Relaxed structures: Pmmn RuB2(110) on I-42d MgGeAs2(110)

2 cells of RuB2(110) on 1 of MgGeAs2(110), with [1-1-1] along [1-11]; the film is strained by +4.1% and +1.5% in the plane and −1.5% along its normal. The learned potential PET-MAD placed the film on the substrate, for up to three pairs of terminations. DFT then relaxed up to 6 Å on each side of the interface, with the rest of the substrate held and the rest of the film rigid, and the same atoms of each slab alone.

The interface (22 As, 40 B, 11 Ge, 11 Mg and 20 Ru atoms), relaxed in r2SCAN+rVV10:
104
Lattice="6.9503 0 0 -1.8666 6.695 0 0 0 48" pbc="T T F"
As 2.468 0.635 7.228
As 5.219 4.189 7.599
Mg 2.816 3.087 8.003
Ge -1.378 6.536 8.094
Mg 3.424 0.009 9.625
As 5.889 0.876 9.606
Ge -0.911 3.312 9.721
As 1.388 4.115 9.889
As 4.881 4.086 11.741
As 2.451 0.913 11.925
Ge 2.564 3.351 11.867
Mg 5.074 6.686 11.857
As 1.503 4.267 13.851
Ge 3.475 0 13.955
Mg -0.933 3.348 13.955
As 5.785 0.754 14.059
As 2.31 0.754 15.953
Ge 0 0 16.057
Mg 2.542 3.348 16.057
As 4.978 4.267 16.16
As 5.911 0.92 18.054
Mg 3.475 0 18.158
Ge -0.933 3.348 18.158
As 1.377 4.102 18.262
As 4.852 4.102 20.156
Mg 0 0 20.26
Ge 2.542 3.348 20.26
As 2.436 0.92 20.364
As 1.503 4.267 22.258
Ge 3.475 0 22.361
Mg -0.933 3.348 22.361
As 5.785 0.754 22.465
As 2.298 0.779 24.337
Mg 2.541 3.359 24.43
Ge 5.088 6.66 24.465
As 4.967 4.23 24.569
Mg 3.515 0.063 26.517
As 6.027 0.861 26.538
As 1.284 4.207 26.518
Ge 6.006 3.301 26.571
Ge 2.392 3.72 28.566
As 4.841 4.224 28.584
Mg 0.399 0.049 28.688
As 2.826 1.221 28.837
B 4.875 3.454 30.482
B 1.97 4.213 30.511
B 2.305 0.104 30.552
B 6.295 0.872 30.718
Ru 4.27 1.3 30.991
Ru 1.218 1.984 30.993
Ru -0.162 4.754 31.011
Ru 3.865 5.398 31.052
B 6.1 2.552 31.325
B 1.708 5.818 31.314
B 3.239 3.291 31.364
B -1.188 6.608 31.373
B 1.103 1.062 32.906
B 5.152 1.817 32.901
B 3.66 4.413 32.893
B 0.724 5.138 32.874
Ru 2.547 6.297 33.35
Ru 3.038 2.348 33.36
Ru 0.041 2.937 33.361
Ru -1.367 5.69 33.383
B 2.339 0.116 33.814
B 6.379 0.867 33.82
B 4.885 3.466 33.81
B 1.981 4.229 33.81
B -0.128 2 35.3
B 3.919 2.754 35.301
B 2.413 5.347 35.3
B -0.49 6.102 35.301
Ru 3.23 0.53 35.753
Ru 1.809 3.26 35.757
Ru 5.772 3.878 35.753
Ru 4.351 6.607 35.757
B 1.12 1.039 36.21
B 5.167 1.791 36.21
B 3.662 4.387 36.21
B 0.759 5.138 36.21
B 0.151 0.332 37.69
B 5.594 2.922 37.689
B 2.693 3.68 37.69
B 1.186 6.269 37.689
Ru 5.006 0.843 38.116
Ru 1.998 1.455 38.113
Ru 0.597 4.191 38.116
Ru 4.54 4.803 38.113
B -0.103 1.983 38.598
B 3.934 2.725 38.598
B 2.439 5.33 38.598
B -0.474 6.072 38.598
B 1.827 0.553 40.273
B 5.832 1.248 40.272
B 4.369 3.9 40.273
B 1.423 4.595 40.272
Ru 3.744 1.791 40.475
Ru 0.745 2.416 40.477
Ru -0.665 5.139 40.475
Ru 3.287 5.763 40.477
B 0.181 0.255 40.803
B 5.674 2.91 40.806
B 2.723 3.603 40.803
B 1.265 6.258 40.806

The strained slab of Pmmn RuB2(110) alone (40 B and 20 Ru atoms), relaxed in r2SCAN+rVV10:
60
Lattice="6.9503 0 0 -1.8666 6.695 0 0 0 24" pbc="T T F"
B 2.361 0.152 6.912
B 6.369 0.855 6.912
B 4.903 3.5 6.912
B 1.96 4.202 6.912
Ru 4.333 1.365 7.259
Ru 1.322 1.977 7.258
Ru -0.076 4.713 7.259
Ru 3.864 5.325 7.258
B 6.193 2.52 7.461
B 3.251 3.223 7.46
B 1.785 5.868 7.461
B -1.157 6.57 7.46
B 1.131 1.063 9.133
B 5.163 1.797 9.133
B 3.673 4.41 9.133
B 0.754 5.145 9.133
Ru 3.056 2.335 9.617
Ru 0.048 2.947 9.613
Ru -1.352 5.683 9.617
Ru 2.59 6.294 9.613
B 2.363 0.106 10.041
B 6.415 0.868 10.042
B 4.905 3.453 10.041
B 2.007 4.216 10.042
B -0.114 1.999 11.536
B 3.933 2.754 11.537
B 2.428 5.347 11.536
B -0.476 6.101 11.537
Ru 3.244 0.53 11.989
Ru 1.823 3.259 11.993
Ru 5.786 3.877 11.989
Ru 4.365 6.606 11.993
B 1.134 1.039 12.446
B 5.181 1.79 12.446
B 3.676 4.386 12.446
B 0.773 5.138 12.446
B 0.165 0.331 13.925
B 5.608 2.921 13.925
B 2.707 3.679 13.925
B 1.2 6.269 13.925
Ru 2.012 1.454 14.349
Ru 4.554 4.802 14.349
Ru 5.02 0.842 14.352
Ru 0.612 4.19 14.352
B -0.089 1.982 14.834
B 3.948 2.724 14.834
B 2.453 5.33 14.834
B -0.46 6.072 14.834
B 1.841 0.552 16.508
B 5.846 1.247 16.508
B 4.383 3.9 16.508
B 1.437 4.595 16.508
Ru 3.758 1.791 16.711
Ru 0.759 2.415 16.712
Ru -0.651 5.138 16.711
Ru 3.301 5.763 16.712
B 0.195 0.255 17.039
B 5.688 2.909 17.041
B 2.737 3.602 17.039
B 1.28 6.257 17.041
